Relaxed structures from a DFT study of interstitial N in Si3N4 (P63/m)

They can include metastable forms and reference structures, such as a clean host or a free molecule. Learned potentials proposed many of the starting structures, and made any amorphous part.

A periodic cell (N97Si72, charge +1), relaxed in HSE06:
169
Lattice="0 -13.173 0 11.4082 -6.5865 0 -3.8027 6.5865 11.6245" pbc="T T T"
N 8.662 -15.375 0.726
Si 5.769 -14.495 0.722
Si 10.045 -14.322 0.727
N 5.245 -12.898 0.723
N 1.373 -11.186 0.726
N 8.974 -11.218 0.726
Si -0.22 -10.488 0.727
Si 7.398 -10.501 0.724
N 0.009 -8.779 0.729
N 7.597 -8.796 0.723
N 4.817 -8.743 0.725
Si 1.594 -8.099 0.727
Si 9.178 -8.122 0.726
Si 6.233 -7.751 0.725
N 1.396 -6.376 0.726
N 9.04 -6.395 0.727
N 5.18 -4.845 0.726
Si 3.623 -4.108 0.725
N 4.373 -2.398 0.717
N 3.156 -2.296 0.73
N 0.744 -2.025 0.726
Si 2.023 -0.929 0.727
N 10.393 -17.584 2.185
Si 7.894 -15.886 2.2
N 6.363 -15.054 2.211
N 10 -13.381 2.183
N 2.316 -13.322 2.202
Si 5.184 -11.97 2.199
Si 9.811 -11.659 2.18
Si 2.205 -11.583 2.199
N 3.802 -10.951 2.178
N 6.595 -10.987 2.187
Si 4.016 -9.232 2.181
N 9.957 -8.589 2.209
N 2.428 -8.545 2.181
N 6.247 -6.833 2.2
Si 9.003 -5.452 2.184
Si 1.369 -5.44 2.187
Si 6.042 -5.127 2.188
N 2.82 -4.485 2.198
N -0.002 -4.387 2.173
N 7.618 -4.41 2.177
Si 0.127 -2.67 2.202
N 3.818 -2.19 3.546
Si 5.415 -14.669 3.63
Si 10.046 -14.321 3.643
N 5.193 -12.952 3.626
N 1.377 -11.162 3.649
N 8.982 -11.214 3.635
Si -0.217 -10.484 3.643
Si 7.402 -10.505 3.645
N 0.009 -8.776 3.638
N 4.816 -8.756 3.637
Si 1.596 -8.104 3.639
N 1.393 -6.383 3.638
N 9.023 -6.384 3.644
N 5.206 -4.613 3.624
Si 3.616 -3.926 3.63
N 1.009 -2.175 3.618
Si 2.412 -1.154 3.626
N 8.675 -15.379 3.652
N 7.595 -8.797 3.674
Si 9.17 -8.111 3.66
Si 6.23 -7.758 3.653
Si 5.181 -12.013 5.092
Si 2.212 -11.646 5.09
N 3.802 -10.974 5.086
N 6.589 -11.007 5.09
Si 4.013 -9.258 5.088
N 2.432 -8.55 5.09
N -1.401 -6.79 5.094
N 6.202 -6.79 5.091
Si 1.384 -5.427 5.083
Si 8.994 -5.43 5.093
Si -1.586 -5.066 5.088
Si 6.027 -5.067 5.089
N 0.005 -4.386 5.082
N 2.794 -4.407 5.074
N 7.615 -4.389 5.091
Si 0.21 -2.672 5.087
Si 7.832 -2.677 5.093
N -1.375 -1.971 5.095
N 6.244 -1.961 5.073
N 2.395 -0.204 5.072
N -1.013 2.179 5.095
N 8.631 -15.343 6.546
N 5.21 -12.97 6.535
N 1.38 -11.202 6.544
N 8.983 -11.204 6.536
Si -0.204 -10.496 6.544
Si 7.398 -10.498 6.539
N 4.827 -8.761 6.534
N 7.609 -8.782 6.549
Si 1.599 -8.101 6.541
Si 9.199 -8.104 6.546
Si -1.374 -7.738 6.546
Si 6.23 -7.74 6.541
N 1.411 -6.377 6.535
N 9.022 -6.377 6.544
N 5.185 -4.61 6.535
Si 3.599 -3.912 6.53
N 1.025 -2.174 6.533
N 3.808 -2.195 6.502
Si 5.4 -1.52 6.526
Si 2.427 -1.154 6.527
N 0.008 -8.779 6.563
Si 5.189 -12.02 7.987
N 3.81 -10.978 7.987
N 6.591 -11.001 7.989
Si 4.029 -9.265 7.985
N 2.441 -8.547 7.996
N -1.403 -6.791 8.003
N 6.201 -6.787 7.989
Si 1.379 -5.424 7.979
Si -1.59 -5.059 7.987
Si 6.02 -5.064 7.988
N 0.001 -4.386 7.987
N 2.788 -4.418 7.979
N 7.611 -4.385 7.994
Si 0.211 -2.67 7.985
Si 7.817 -2.671 7.99
N -1.368 -1.963 7.993
N 6.23 -1.972 7.978
N 2.399 -0.206 7.979
Si -2.418 1.16 7.993
Si 2.223 1.518 7.988
N -1.01 2.184 8.001
Si 7.388 -10.485 9.437
N 4.873 -8.795 9.424
N 7.615 -8.776 9.449
Si 1.614 -8.081 9.44
Si -1.389 -7.74 9.45
Si 6.244 -7.735 9.437
N 1.392 -6.364 9.444
N -2.425 -4.577 9.429
N 5.18 -4.625 9.44
Si 3.6 -3.918 9.427
N 1.015 -2.17 9.437
N 3.793 -2.211 9.393
Si -2.207 -1.517 9.442
Si 5.367 -1.525 9.415
Si 2.427 -1.172 9.42
N -2.409 0.205 9.439
N 5.217 0.2 9.436
Si -0.186 2.662 9.446
N 0.017 -8.775 9.528
N 1.402 1.971 9.452
N -2.794 4.414 9.459
Si 5.2 -12.039 10.895
N 3.815 -10.997 10.901
N 6.591 -10.998 10.896
Si 4.093 -9.3 10.876
N 2.565 -8.465 10.859
N 6.196 -6.794 10.897
N -1.483 -6.737 10.877
Si 1.381 -5.383 10.873
Si 6.009 -5.072 10.896
Si -1.597 -4.998 10.879
N 0 -4.364 10.897
N 2.792 -4.399 10.885
N 7.603 -4.386 10.903
Si 7.733 -2.669 10.874
Si 0.213 -2.645 10.894
N -1.374 -1.958 10.899
N 6.154 -2.003 10.866
N 2.444 -0.247 10.873
Si -2.434 1.147 10.89
Si 2.24 1.459 10.889
N -0.984 2.105 10.878

A periodic cell (N97Si72, charge +1), relaxed in HSE06:
169
Lattice="0 -13.173 0 11.4082 -6.5865 0 -3.8027 6.5865 11.6245" pbc="T T T"
Si 5.417 -14.676 0.729
Si 9.985 -14.379 0.735
Si 2.475 -14.284 0.745
N 5.219 -12.958 0.724
N 8.932 -11.265 0.746
N 1.372 -11.203 0.728
Si -0.225 -10.519 0.728
Si 7.378 -10.488 0.734
N -0.015 -8.798 0.722
N 4.815 -8.759 0.727
N 7.604 -8.774 0.72
Si 1.593 -8.19 0.747
Si 9.156 -8.028 0.749
Si 6.213 -7.735 0.728
N 5.188 -4.614 0.738
N 3.822 -2.178 0.727
N 1.025 -2.079 0.748
N 8.609 -15.409 0.75
N 1.551 -6.449 0.763
N 8.943 -6.327 0.757
Si 3.63 -3.884 0.751
N 0.01 -4.398 2.096
N 10.384 -17.587 2.188
Si 7.8 -15.857 2.204
N 6.229 -15.133 2.187
N 2.425 -13.357 2.195
N 10.01 -13.397 2.171
Si 5.184 -12.016 2.182
Si 9.814 -11.676 2.178
Si 2.215 -11.636 2.187
N 3.808 -10.978 2.175
N 6.574 -10.98 2.184
Si 4.024 -9.27 2.186
N 2.421 -8.613 2.199
N 10.026 -8.543 2.164
N 6.186 -6.795 2.183
Si 1.41 -5.434 2.182
Si 8.965 -5.407 2.208
Si 6.008 -5.073 2.196
N 2.786 -4.384 2.179
N 7.583 -4.386 2.231
Si 0.203 -2.663 2.174
N 8.622 -15.35 3.644
Si 5.394 -14.687 3.638
Si 10.027 -14.336 3.635
N 5.217 -12.966 3.63
N 1.369 -11.204 3.635
N 8.988 -11.202 3.623
Si -0.213 -10.5 3.636
Si 7.397 -10.495 3.63
N -0.001 -8.785 3.636
N 4.824 -8.759 3.634
N 7.609 -8.78 3.629
Si 1.592 -8.117 3.638
Si 9.196 -8.101 3.633
Si 6.226 -7.742 3.636
N 1.419 -6.383 3.626
N 9.009 -6.378 3.645
N 5.17 -4.619 3.644
Si 3.594 -3.902 3.644
N 1.018 -2.176 3.62
N 3.803 -2.19 3.637
Si 2.425 -1.148 3.637
Si 5.183 -12.015 5.077
Si 2.209 -11.652 5.084
N 3.801 -10.976 5.074
N 6.589 -10.998 5.079
Si 4.013 -9.261 5.082
N 2.428 -8.557 5.089
N -1.41 -6.792 5.08
N 6.201 -6.792 5.089
Si 1.385 -5.431 5.082
Si 8.985 -5.432 5.097
Si -1.59 -5.067 5.079
Si 6.013 -5.068 5.093
N 0.003 -4.392 5.06
N 2.784 -4.407 5.089
N 7.605 -4.391 5.122
Si 0.213 -2.675 5.078
Si 7.816 -2.674 5.096
N -1.371 -1.969 5.077
N 6.231 -1.971 5.09
N 2.39 -0.204 5.087
N -1.026 2.18 5.088
N 5.207 -12.964 6.528
N 1.364 -11.205 6.533
N 8.982 -11.202 6.529
Si -0.212 -10.489 6.531
Si 7.396 -10.501 6.53
N -0.001 -8.776 6.537
N 4.822 -8.762 6.533
N 7.608 -8.785 6.532
Si 1.59 -8.101 6.535
Si 9.199 -8.118 6.531
Si -1.379 -7.735 6.534
Si 6.227 -7.749 6.535
N 1.412 -6.377 6.533
N 9.026 -6.384 6.55
N 5.182 -4.619 6.549
Si 3.593 -3.908 6.541
N 1.021 -2.177 6.529
N 3.805 -2.194 6.541
Si 5.393 -1.513 6.536
Si 2.422 -1.155 6.536
N 8.622 -15.346 6.552
N 3.78 -10.972 7.949
Si 5.162 -11.993 7.963
N 6.584 -11.002 7.979
Si 3.997 -9.27 7.971
N 2.426 -8.545 7.986
N -1.378 -6.77 7.975
N 6.209 -6.811 8
Si 1.382 -5.43 7.984
Si 6.01 -5.09 7.993
Si -1.587 -5.05 7.98
N 0.006 -4.392 7.985
N 2.77 -4.394 7.986
Si 0.222 -2.684 7.98
Si 7.808 -2.662 7.997
N -1.381 -2.027 7.97
N 6.222 -1.958 8.006
N 2.381 -0.209 7.988
Si -2.394 1.153 7.993
Si 2.205 1.514 7.978
N -1.019 2.204 7.997
N 7.614 -4.398 8.078
Si 7.381 -10.519 9.439
N 0.019 -8.764 9.446
N 4.807 -8.822 9.424
N 7.591 -8.798 9.447
Si 1.614 -8.089 9.443
Si 6.183 -7.792 9.436
Si -1.328 -7.697 9.425
N 1.415 -6.371 9.443
N 5.128 -4.68 9.425
N -2.43 -4.615 9.439
Si 3.575 -3.902 9.436
N 1.013 -2.173 9.44
Si -2.209 -1.603 9.423
Si 5.353 -1.441 9.421
Si 2.41 -1.149 9.443
N -2.252 0.138 9.411
N 5.141 0.26 9.414
N 1.384 1.973 9.437
Si -0.174 2.703 9.424
N -2.778 4.509 9.423
N 3.801 -2.187 9.45
Si 5.156 -12.005 10.898
N 3.782 -10.973 10.9
N 6.583 -11.023 10.896
Si 4.005 -9.269 10.899
N 2.438 -8.539 10.898
N 5.995 -6.905 10.898
N -1.4 -6.778 10.897
Si 1.385 -5.426 10.896
Si 5.856 -5.188 10.898
Si -1.592 -5.049 10.896
N 7.712 -4.983 10.901
N 0.003 -4.393 10.894
N 2.777 -4.393 10.897
N 7.191 -3.877 10.897
Si 0.22 -2.683 10.896
Si 7.808 -2.212 10.897
N -1.383 -2.012 10.897
N 6.22 -1.653 10.897
N 2.374 -0.204 10.898
Si -2.067 0.934 10.9
Si 2.206 1.52 10.899
N -0.946 2.186 10.9

A periodic cell (N97Si72, charge -1), relaxed in HSE06:
169
Lattice="0 -13.173 0 11.4082 -6.5865 0 -3.8027 6.5865 11.6245" pbc="T T T"
Si 5.418 -14.68 0.73
Si 9.997 -14.37 0.722
Si 2.479 -14.284 0.738
N 5.233 -12.959 0.724
N 1.37 -11.218 0.728
Si -0.223 -10.52 0.728
Si 7.398 -10.504 0.73
N -0.003 -8.807 0.727
N 4.823 -8.755 0.727
N 7.626 -8.779 0.714
Si 1.61 -8.182 0.739
Si 9.177 -8.003 0.735
Si 6.234 -7.743 0.725
N 5.175 -4.618 0.736
Si 3.599 -3.895 0.732
N 3.83 -2.184 0.729
N 1.048 -2.049 0.734
N 8.618 -15.417 0.76
N 8.884 -11.345 0.757
N 1.601 -6.47 0.762
N 8.888 -6.305 0.779
N 0.009 -4.406 2.125
Si 0.206 -2.677 2.116
N 10.381 -17.591 2.191
Si 7.803 -15.851 2.211
N 6.232 -15.127 2.192
N 2.451 -13.354 2.197
N 10.028 -13.412 2.18
Si 5.191 -12.015 2.178
Si 9.815 -11.688 2.151
Si 2.22 -11.641 2.185
N 3.813 -10.98 2.173
N 6.563 -10.963 2.187
Si 4.03 -9.272 2.183
N 2.423 -8.636 2.204
N 10.035 -8.525 2.157
N 6.186 -6.797 2.183
Si 1.4 -5.451 2.155
Si 8.948 -5.396 2.219
Si 5.997 -5.073 2.194
N 2.779 -4.386 2.179
N 7.569 -4.376 2.246
Si 5.394 -14.689 3.643
Si 10.034 -14.341 3.636
N 5.223 -12.966 3.629
N 1.368 -11.214 3.635
N 8.988 -11.217 3.618
Si -0.214 -10.506 3.639
Si 7.406 -10.498 3.624
N 0.004 -8.794 3.645
N 4.826 -8.759 3.636
N 7.616 -8.781 3.627
Si 1.596 -8.121 3.634
Si 9.206 -8.098 3.621
Si 6.232 -7.743 3.635
N 1.43 -6.39 3.624
N 5.164 -4.626 3.648
Si 3.587 -3.906 3.636
N 1.015 -2.179 3.598
N 3.804 -2.192 3.64
Si 2.419 -1.156 3.626
N 8.624 -15.353 3.658
N 9.003 -6.374 3.652
Si 5.185 -12.014 5.073
Si 2.207 -11.658 5.084
N 3.8 -10.978 5.069
N 6.591 -10.998 5.076
Si 4.015 -9.262 5.082
N 2.429 -8.562 5.091
N -1.405 -6.8 5.085
N 6.206 -6.796 5.089
Si 1.389 -5.435 5.074
Si 8.982 -5.436 5.109
Si -1.588 -5.075 5.071
Si 6.011 -5.071 5.101
N 0.004 -4.397 5.066
N 2.784 -4.405 5.088
N 7.603 -4.393 5.121
Si 0.217 -2.679 5.056
Si 7.819 -2.676 5.118
N -1.367 -1.972 5.069
N 6.233 -1.969 5.096
N 2.39 -0.209 5.083
N -1.027 2.176 5.092
N 5.201 -12.959 6.523
N 1.358 -11.212 6.532
N 8.983 -11.214 6.526
Si -0.22 -10.493 6.541
Si 7.4 -10.506 6.529
N -0.001 -8.78 6.538
N 4.826 -8.763 6.53
N 7.614 -8.794 6.522
Si 1.589 -8.102 6.536
Si 9.207 -8.122 6.529
Si 6.237 -7.752 6.539
Si -1.385 -7.742 6.543
N 1.422 -6.378 6.529
Si 3.598 -3.911 6.543
N 1.022 -2.179 6.517
N 3.81 -2.193 6.54
Si 5.4 -1.511 6.549
Si 2.424 -1.16 6.532
N 8.617 -15.348 6.574
N 9.033 -6.392 6.555
N 5.18 -4.631 6.554
N 3.766 -10.961 7.933
Si 5.147 -11.981 7.955
N 6.582 -11.005 7.976
Si 4 -9.263 7.973
N 2.43 -8.539 7.986
N -1.351 -6.767 7.973
N 6.228 -6.824 7.996
Si 1.388 -5.429 7.982
Si -1.581 -5.055 7.979
Si 6.011 -5.1 8.021
N 0.011 -4.394 7.985
N 2.759 -4.376 7.98
N 7.613 -4.406 8.049
Si 0.228 -2.687 7.973
N -1.378 -2.049 7.962
N 6.23 -1.939 8.013
N 2.38 -0.212 7.985
Si -2.405 1.135 8.022
Si 2.194 1.513 7.983
N -1.027 2.2 7.998
Si 7.81 -2.676 8.056
Si 7.384 -10.52 9.44
N 0.026 -8.77 9.446
N 4.817 -8.83 9.421
N 7.604 -8.807 9.442
Si 1.614 -8.093 9.446
Si -1.324 -7.697 9.433
N 1.429 -6.372 9.44
N 5.081 -4.759 9.415
N -2.431 -4.631 9.436
Si 3.595 -3.918 9.438
N 1.02 -2.17 9.434
Si -2.191 -1.596 9.427
Si 5.373 -1.417 9.436
Si 2.43 -1.157 9.443
N -2.202 0.116 9.413
N 5.085 0.282 9.394
N 1.371 1.969 9.44
Si -0.205 2.691 9.444
N -2.756 4.539 9.437
Si 6.196 -7.782 9.453
N 3.823 -2.192 9.455
Si 5.148 -12.013 10.899
N 3.775 -10.967 10.901
N 6.581 -11.033 10.896
Si 4.015 -9.265 10.902
N 2.446 -8.535 10.9
N 5.996 -6.916 10.9
N -1.348 -6.765 10.897
Si 1.394 -5.424 10.894
Si -1.582 -5.05 10.895
Si 5.96 -5.127 10.898
N 7.633 -4.953 10.898
N 0.012 -4.393 10.894
N 2.762 -4.371 10.896
N 7.014 -3.692 10.898
Si 0.23 -2.685 10.893
Si 7.755 -2.26 10.898
N -1.381 -2.056 10.896
N 6.255 -1.437 10.897
N 2.38 -0.207 10.896
Si -2.255 1.004 10.9
Si 2.2 1.519 10.9
N -0.993 2.184 10.9

A periodic cell (N97Si72, net moment 1 μB), relaxed in HSE06:
169
Lattice="0 -13.173 0 11.4082 -6.5865 0 -3.8027 6.5865 11.6245" pbc="T T T"
N 8.639 -6.868 0.278
Si 11.17 -17.061 0.723
N 8.615 -15.348 0.727
Si 5.382 -14.702 0.717
Si 10.022 -14.327 0.723
N 5.166 -12.984 0.716
N 1.337 -11.213 0.731
N 8.984 -11.199 0.719
Si 7.323 -10.66 0.722
N 7.476 -8.977 0.731
N -0.001 -8.763 0.718
N 4.784 -8.777 0.728
Si 9.093 -8.487 0.658
Si 1.591 -8.109 0.73
Si 6.209 -7.789 0.718
N 1.426 -6.386 0.739
N 5.19 -4.617 0.735
Si 3.601 -3.917 0.734
N 1.012 -2.183 0.711
N 3.793 -2.202 0.726
Si 2.412 -1.158 0.722
N 9.334 -5.926 0.903
N 9.994 -8.577 2.14
Si 7.802 -15.805 2.189
N 6.217 -15.121 2.177
N 2.376 -13.38 2.176
N 9.996 -13.376 2.177
Si 5.133 -12.056 2.183
Si 2.183 -11.653 2.183
Si 9.823 -11.656 2.179
N 6.572 -11.104 2.199
N 3.778 -10.988 2.18
Si 3.996 -9.274 2.181
N 2.418 -8.559 2.189
N 6.228 -6.806 2.161
Si 1.386 -5.423 2.178
Si 6.022 -5.075 2.186
N -0.001 -4.386 2.169
N 2.787 -4.409 2.181
Si 0.199 -2.668 2.163
N 10.415 -17.413 2.267
N 7.589 -4.346 2.257
Si 9.044 -5.243 2.395
N 8.619 -15.316 3.641
Si 5.376 -14.701 3.634
Si 10.03 -14.307 3.643
N 5.163 -12.986 3.639
N 8.984 -11.2 3.624
Si 7.391 -10.512 3.616
N 4.823 -8.769 3.624
N 7.603 -8.788 3.608
Si 1.612 -8.074 3.644
Si 9.189 -8.091 3.613
Si 6.225 -7.747 3.623
N 1.425 -6.357 3.633
N 5.173 -4.632 3.634
Si 3.591 -3.92 3.636
N 0.996 -2.159 3.616
N 3.788 -2.204 3.632
Si 2.413 -1.154 3.63
N 1.382 -11.191 3.654
Si -0.166 -10.426 3.697
N 0.024 -8.723 3.689
N 9.036 -6.356 3.701
Si 5.182 -12.02 5.073
Si 2.219 -11.653 5.098
N 3.808 -10.975 5.088
N 6.588 -11 5.068
Si 4.022 -9.261 5.086
N 2.445 -8.543 5.09
N -1.41 -6.777 5.094
N 6.201 -6.793 5.076
Si 1.382 -5.42 5.087
Si -1.59 -5.055 5.082
Si 6.019 -5.067 5.087
N 0.001 -4.382 5.076
N 2.784 -4.404 5.09
N 7.614 -4.386 5.111
Si 0.204 -2.667 5.075
Si 7.816 -2.665 5.089
N -1.379 -1.962 5.069
N 6.223 -1.981 5.076
N 2.387 -0.207 5.086
N -1.01 2.205 5.121
Si 9.003 -5.416 5.154
N 8.626 -15.342 6.538
N 5.223 -12.97 6.513
N 8.985 -11.191 6.53
Si 7.401 -10.485 6.513
N 4.83 -8.762 6.536
N 7.613 -8.772 6.512
Si 1.601 -8.102 6.54
Si 9.204 -8.107 6.534
Si -1.378 -7.736 6.541
Si 6.229 -7.739 6.532
N 1.412 -6.379 6.53
N 5.178 -4.619 6.536
Si 3.593 -3.912 6.541
N 1.016 -2.177 6.53
N 3.801 -2.195 6.541
Si 5.394 -1.522 6.53
Si 2.419 -1.157 6.538
N 1.384 -11.2 6.552
Si -0.198 -10.488 6.571
N 0.008 -8.773 6.559
N 9.03 -6.381 6.575
Si 5.216 -12.012 7.955
N 3.817 -10.986 7.984
N 6.595 -10.965 7.956
Si 4.022 -9.27 7.989
N 2.436 -8.562 7.989
N -1.416 -6.792 7.993
N 6.195 -6.792 7.985
Si 1.377 -5.439 7.984
Si -1.593 -5.067 7.984
Si 6.014 -5.068 7.988
N 0 -4.4 7.979
N 2.783 -4.418 7.99
N 7.609 -4.395 8.001
Si 0.211 -2.687 7.982
Si 7.814 -2.677 7.985
N -1.37 -1.979 7.985
N 6.226 -1.987 7.973
N 2.389 -0.214 7.995
Si -2.415 1.157 8.019
Si 2.225 1.514 8.001
N -1.015 2.178 8.011
Si 7.405 -10.472 9.41
N 4.82 -8.769 9.446
N 7.612 -8.76 9.414
Si 1.591 -8.123 9.439
Si -1.379 -7.744 9.442
Si 6.219 -7.743 9.438
N 1.372 -6.405 9.423
N -2.429 -4.612 9.431
N 5.174 -4.631 9.44
Si 3.588 -3.927 9.445
N 1.015 -2.207 9.441
Si -2.205 -1.522 9.438
Si 5.399 -1.515 9.429
Si 2.406 -1.172 9.442
N 5.297 0.217 9.377
N 1.382 1.964 9.45
N -2.78 4.404 9.436
N -0.001 -8.791 9.453
N 3.8 -2.201 9.46
N -2.37 0.2 9.456
Si -0.202 2.668 9.458
N 6.595 -10.937 10.846
N 6.221 -2.13 10.844
Si 5.21 -12.01 10.861
N 3.797 -11.006 10.895
Si 4.012 -9.285 10.898
N 2.428 -8.565 10.896
N -1.423 -6.795 10.895
N 6.186 -6.797 10.893
Si 1.33 -5.468 10.876
Si -1.623 -5.071 10.896
Si 6.025 -5.075 10.883
N 2.767 -4.51 10.866
N -0.028 -4.404 10.894
N 7.628 -4.431 10.901
Si 0.193 -2.69 10.894
Si 7.84 -2.722 10.877
N -1.385 -1.979 10.896
N 2.323 -0.239 10.896
Si -2.397 1.132 10.91
Si 2.208 1.492 10.902
N -1.006 2.165 10.909

A periodic cell (N97Si72, charge -1), relaxed in HSE06:
169
Lattice="0 -13.173 0 11.4082 -6.5865 0 -3.8027 6.5865 11.6245" pbc="T T T"
N 8.625 -15.291 0.73
Si 5.389 -14.682 0.727
Si 10.05 -14.314 0.733
N 5.198 -12.96 0.718
N 1.361 -11.203 0.725
N 8.978 -11.211 0.727
Si -0.24 -10.507 0.746
Si 7.393 -10.49 0.719
N 0.008 -8.782 0.734
N 4.851 -8.788 0.713
N 7.616 -8.787 0.71
Si 1.601 -8.112 0.728
Si 9.211 -8.095 0.707
Si 6.264 -7.686 0.732
N 1.418 -6.383 0.726
N 9.25 -6.369 0.656
N 5.179 -4.595 0.709
Si 3.6 -3.908 0.724
N 1.009 -2.171 0.722
N 3.797 -2.188 0.727
Si 2.414 -1.152 0.724
N 7.091 -6.409 1.613
Si 8.828 -5.482 2.14
Si 6.09 -5.03 2.123
N 10.338 -17.591 2.177
Si 7.835 -15.738 2.207
N 6.232 -15.075 2.182
N 2.385 -13.378 2.175
N 10.027 -13.365 2.187
Si 5.175 -12.018 2.175
Si 2.198 -11.652 2.176
Si 9.821 -11.646 2.178
N 3.793 -10.983 2.175
N 6.586 -11.005 2.174
Si 4.031 -9.267 2.171
N 2.443 -8.555 2.182
N 10.015 -8.572 2.182
Si 1.39 -5.431 2.179
N 0.006 -4.389 2.177
N 2.792 -4.411 2.178
Si 0.198 -2.67 2.175
N 7.63 -4.227 2.262
N 5.813 -6.898 2.356
Si 5.385 -14.684 3.634
Si 10.056 -14.303 3.648
N 5.194 -12.959 3.635
N 1.358 -11.206 3.628
N 8.979 -11.205 3.634
Si -0.245 -10.509 3.605
Si 7.389 -10.506 3.628
N 0.004 -8.785 3.634
N 7.586 -8.784 3.643
Si 1.596 -8.117 3.633
Si 9.179 -8.094 3.63
N 1.415 -6.386 3.632
N 5.22 -4.575 3.621
Si 3.622 -3.92 3.624
N 1.009 -2.172 3.625
N 3.798 -2.195 3.628
Si 2.415 -1.16 3.622
N 8.624 -15.256 3.667
N 4.793 -8.85 3.685
Si 6.161 -7.82 3.75
N 9.016 -6.378 3.651
Si 5.173 -12.022 5.088
Si 2.185 -11.667 5.081
N 3.778 -11.006 5.116
N 6.581 -11.004 5.085
Si 3.981 -9.3 5.124
N 2.416 -8.565 5.099
N -1.374 -6.774 5.104
N 6.173 -6.797 5.14
Si 1.388 -5.432 5.081
Si 8.992 -5.426 5.082
Si -1.585 -5.057 5.088
Si 6.018 -5.058 5.077
N 0.007 -4.387 5.078
N 2.798 -4.42 5.077
N 7.613 -4.383 5.107
Si 0.203 -2.671 5.075
Si 7.818 -2.663 5.086
N -1.387 -1.976 5.082
N 6.228 -1.963 5.085
N 2.375 -0.216 5.075
N -1.023 2.19 5.088
N 8.622 -15.337 6.543
N 5.213 -12.971 6.539
N 1.365 -11.206 6.538
N 8.977 -11.2 6.537
Si -0.215 -10.493 6.536
Si 7.391 -10.497 6.535
N 7.598 -8.78 6.544
Si 1.588 -8.106 6.548
Si 9.192 -8.103 6.536
Si -1.379 -7.736 6.545
N 1.416 -6.381 6.536
N 9.02 -6.378 6.542
N 5.182 -4.61 6.54
Si 3.595 -3.915 6.533
N 1.013 -2.184 6.528
N 3.798 -2.198 6.529
Si 5.391 -1.524 6.536
Si 2.414 -1.162 6.524
N -0.003 -8.778 6.55
N 4.814 -8.779 6.562
Si 6.211 -7.745 6.578
Si 5.188 -12.02 7.988
N 3.801 -10.985 8.003
N 6.586 -10.989 7.987
Si 4.01 -9.269 8.016
N 2.427 -8.558 8
N -1.413 -6.791 7.998
N 6.185 -6.788 8.015
Si 1.382 -5.435 7.989
Si -1.596 -5.068 7.991
Si 6.013 -5.061 7.994
N -0.004 -4.403 7.976
N 2.786 -4.417 7.986
N 7.608 -4.391 7.998
Si 0.203 -2.689 7.978
Si 7.816 -2.674 7.99
N -1.377 -1.973 7.985
N 6.227 -1.979 7.985
N 2.38 -0.211 7.968
Si -2.416 1.158 7.992
Si 2.206 1.515 7.99
N -1.017 2.182 7.993
Si 7.401 -10.475 9.435
N 7.614 -8.763 9.434
Si -1.382 -7.741 9.448
N 1.408 -6.384 9.442
N -2.429 -4.61 9.439
N 5.176 -4.614 9.446
Si 3.589 -3.91 9.441
N 1.013 -2.211 9.422
N 3.794 -2.195 9.424
Si -2.2 -1.514 9.444
Si 5.389 -1.527 9.438
Si 2.395 -1.168 9.417
N -2.378 0.21 9.444
N 5.235 0.202 9.428
N 1.387 1.982 9.442
Si -0.201 2.675 9.446
N -2.783 4.411 9.442
N 0 -8.779 9.451
N 4.822 -8.762 9.463
Si 1.594 -8.11 9.454
Si 6.225 -7.737 9.463
N 2.313 -0.229 10.831
Si 5.238 -12.014 10.877
N 3.825 -10.997 10.919
N 6.59 -10.939 10.874
Si 4.02 -9.272 10.923
N 2.432 -8.559 10.905
N -1.419 -6.789 10.896
N 6.218 -6.781 10.903
Si 1.374 -5.428 10.892
Si -1.602 -5.061 10.899
Si 6.017 -5.059 10.899
N -0.009 -4.395 10.887
N 2.784 -4.419 10.89
N 7.613 -4.395 10.898
Si 0.224 -2.679 10.898
Si 7.816 -2.68 10.891
N -1.366 -1.968 10.895
N 6.224 -2.01 10.877
Si -2.413 1.154 10.899
Si 2.224 1.493 10.901
N -1.017 2.18 10.897
